Relaxed structures: Fm-3m SrCl2(111) on P-3m1 MgCl2(0001)

4 cells of SrCl2(111) on 7 of MgCl2(0001), with [1-10] along [5-4-10]; the film is strained by −2.9% and −2.9% in the plane and +4.0% along its normal. The learned potential PET-MAD placed the film on the substrate, for up to three pairs of terminations. DFT then relaxed up to 6 Å on each side of the interface, with the rest of the substrate held and the rest of the film rigid, and the same atoms of each slab alone.

The interface (96 Cl, 28 Mg and 20 Sr atoms), relaxed in r2SCAN+rVV10:
144
Lattice="-1.8074 9.3914 0 -7.2295 -6.261 0 0 0 56" pbc="T T F"
Cl -7.233 -2.091 6.787
Cl -3.618 -2.091 6.787
Cl -5.426 1.04 6.787
Cl -1.811 1.04 6.787
Cl -7.233 4.17 6.787
Cl -3.618 4.17 6.787
Cl -1.811 7.301 6.787
Mg -5.429 -3.135 8.165
Mg -7.236 -0.005 8.165
Mg -3.621 -0.005 8.165
Mg -0.006 -0.005 8.165
Mg -5.429 3.126 8.165
Mg -1.814 3.126 8.165
Mg -3.621 6.256 8.165
Cl -7.234 -4.179 9.529
Cl -5.427 -1.048 9.529
Cl -1.812 -1.048 9.529
Cl -7.234 2.082 9.529
Cl -3.62 2.082 9.529
Cl -5.427 5.213 9.529
Cl -1.812 5.213 9.529
Cl -7.229 -2.087 12.622
Cl -3.615 -2.087 12.622
Cl -5.422 1.043 12.622
Cl -1.807 1.044 12.622
Cl -7.229 4.174 12.622
Cl -3.615 4.174 12.622
Cl -1.807 7.304 12.622
Mg -5.422 -3.131 13.989
Mg -7.229 0 13.989
Mg -3.615 0 13.989
Mg 0 0 13.989
Mg -5.422 3.13 13.989
Mg -1.807 3.131 13.989
Mg -3.615 6.261 13.989
Cl -7.229 -4.174 15.355
Cl -5.422 -1.043 15.355
Cl -1.807 -1.044 15.355
Cl -7.229 2.087 15.355
Cl -3.615 2.087 15.355
Cl -5.422 5.217 15.355
Cl -1.807 5.217 15.355
Cl -7.229 -2.087 18.467
Cl -3.615 -2.087 18.467
Cl -5.422 1.043 18.467
Cl -1.807 1.044 18.467
Cl -7.229 4.174 18.467
Cl -3.615 4.174 18.467
Cl -1.807 7.304 18.467
Mg -5.422 -3.131 19.833
Mg -7.229 0 19.833
Mg -3.615 0 19.833
Mg 0 0 19.833
Mg -5.422 3.13 19.833
Mg -1.807 3.131 19.833
Mg -3.615 6.261 19.833
Cl -7.229 -4.174 21.199
Cl -5.422 -1.043 21.199
Cl -1.807 -1.044 21.199
Cl -7.229 2.087 21.199
Cl -3.615 2.087 21.199
Cl -5.422 5.217 21.199
Cl -1.807 5.217 21.199
Cl -7.209 -2.075 24.238
Cl -3.603 -2.073 24.279
Cl -1.796 1.042 24.272
Cl -5.409 1.074 24.283
Cl -7.21 4.18 24.296
Cl -3.629 4.18 24.272
Cl -1.807 7.332 24.268
Mg -5.411 -3.11 25.643
Mg -7.225 0.014 25.614
Mg -1.794 3.141 25.605
Mg -3.607 6.273 25.643
Mg -7.222 -6.246 25.666
Mg -3.605 0.014 25.656
Mg -5.412 3.142 25.691
Cl -7.212 -4.135 26.996
Cl -5.433 -1.014 26.997
Cl -1.801 -1.037 27.036
Cl -7.24 2.087 27.037
Cl -3.58 2.095 27.025
Cl -5.407 5.237 27.043
Cl -1.795 5.212 26.957
Cl -4.444 -2.048 30.219
Cl -0.849 1.085 30.223
Cl -5.362 2.675 30.21
Cl -1.741 5.811 30.275
Sr -7.162 -2.557 31.399
Sr -3.552 0.576 31.386
Sr -8.068 2.148 31.399
Sr -4.455 5.273 31.401
Cl -5.36 -4.639 32.463
Cl -1.751 -1.503 32.468
Cl -6.251 0.055 32.456
Cl -2.647 3.178 32.456
Cl -7.167 -2.551 34.448
Cl -8.067 2.141 34.45
Cl -4.454 5.271 34.45
Cl -3.552 0.58 34.453
Sr -5.358 -4.639 35.534
Sr -1.743 -1.509 35.534
Sr -6.262 0.056 35.534
Sr -2.647 3.187 35.534
Cl -4.455 -2.031 36.614
Cl -0.84 1.1 36.614
Cl -5.358 2.665 36.614
Cl -1.744 5.795 36.614
Cl -5.358 -4.64 38.634
Cl -1.743 -1.51 38.634
Cl -6.262 0.056 38.634
Cl -2.647 3.186 38.634
Sr -4.454 -2.031 39.714
Sr -0.839 1.1 39.714
Sr -5.358 2.665 39.714
Sr -1.743 5.795 39.714
Cl -7.166 -2.553 40.795
Cl -3.551 0.578 40.795
Cl -8.069 2.143 40.795
Cl -4.455 5.273 40.795
Cl -4.454 -2.031 42.814
Cl -0.84 1.099 42.814
Cl -5.358 2.664 42.814
Cl -1.743 5.795 42.814
Sr -7.165 -2.552 43.894
Sr -3.551 0.578 43.894
Sr -8.069 2.143 43.894
Sr -4.454 5.274 43.894
Cl -5.356 -4.638 44.973
Cl -1.741 -1.508 44.973
Cl -6.26 0.057 44.973
Cl -2.645 3.188 44.973
Cl -7.186 -2.562 46.971
Cl -3.571 0.568 46.971
Cl -8.09 2.134 46.971
Cl -4.475 5.264 46.971
Sr -5.378 -4.649 48.054
Sr -1.763 -1.519 48.054
Sr -6.282 0.047 48.054
Sr -2.667 3.177 48.054
Cl -4.471 -2.037 49.229
Cl -0.856 1.093 49.229
Cl -5.375 2.659 49.229
Cl -1.76 5.789 49.229

The strained slab of Fm-3m SrCl2(111) alone (40 Cl and 20 Sr atoms), relaxed in r2SCAN+rVV10:
60
Lattice="-1.8074 9.3914 0 -7.2295 -6.261 0 0 0 33.6" pbc="T T F"
Cl -4.453 -2.03 7.279
Cl -0.838 1.1 7.279
Cl -5.357 2.666 7.279
Cl -1.742 5.796 7.279
Sr -7.165 -2.551 8.465
Sr -3.551 0.58 8.465
Sr -8.069 2.145 8.465
Sr -4.454 5.276 8.465
Cl -5.358 -4.638 9.547
Cl -1.743 -1.507 9.547
Cl -6.262 0.058 9.547
Cl -2.647 3.189 9.547
Cl -7.165 -2.551 11.549
Cl -3.551 0.58 11.549
Cl -8.069 2.145 11.549
Cl -4.454 5.275 11.549
Sr -5.358 -4.638 12.626
Sr -1.743 -1.507 12.626
Sr -6.261 0.058 12.626
Sr -2.647 3.188 12.626
Cl -4.454 -2.029 13.707
Cl -0.84 1.101 13.707
Cl -5.358 2.666 13.707
Cl -1.743 5.797 13.707
Cl -5.358 -4.638 15.726
Cl -1.743 -1.508 15.726
Cl -6.262 0.057 15.726
Cl -2.647 3.188 15.726
Sr -4.454 -2.029 16.806
Sr -0.839 1.101 16.806
Sr -5.358 2.667 16.806
Sr -1.743 5.797 16.806
Cl -7.165 -2.551 17.887
Cl -3.551 0.579 17.887
Cl -8.069 2.145 17.887
Cl -4.455 5.275 17.887
Cl -4.454 -2.03 19.906
Cl -0.839 1.101 19.906
Cl -5.358 2.666 19.906
Cl -1.743 5.797 19.906
Sr -7.165 -2.551 20.987
Sr -3.55 0.579 20.987
Sr -8.069 2.145 20.987
Sr -4.454 5.275 20.987
Cl -5.356 -4.637 22.065
Cl -1.741 -1.506 22.065
Cl -6.26 0.059 22.065
Cl -2.645 3.189 22.065
Cl -7.186 -2.561 24.064
Cl -3.571 0.57 24.064
Cl -8.089 2.135 24.064
Cl -4.475 5.266 24.064
Sr -5.378 -4.648 25.146
Sr -1.763 -1.517 25.146
Sr -6.281 0.048 25.146
Sr -2.667 3.179 25.146
Cl -4.471 -2.035 26.321
Cl -0.856 1.095 26.321
Cl -5.375 2.66 26.321
Cl -1.76 5.791 26.321
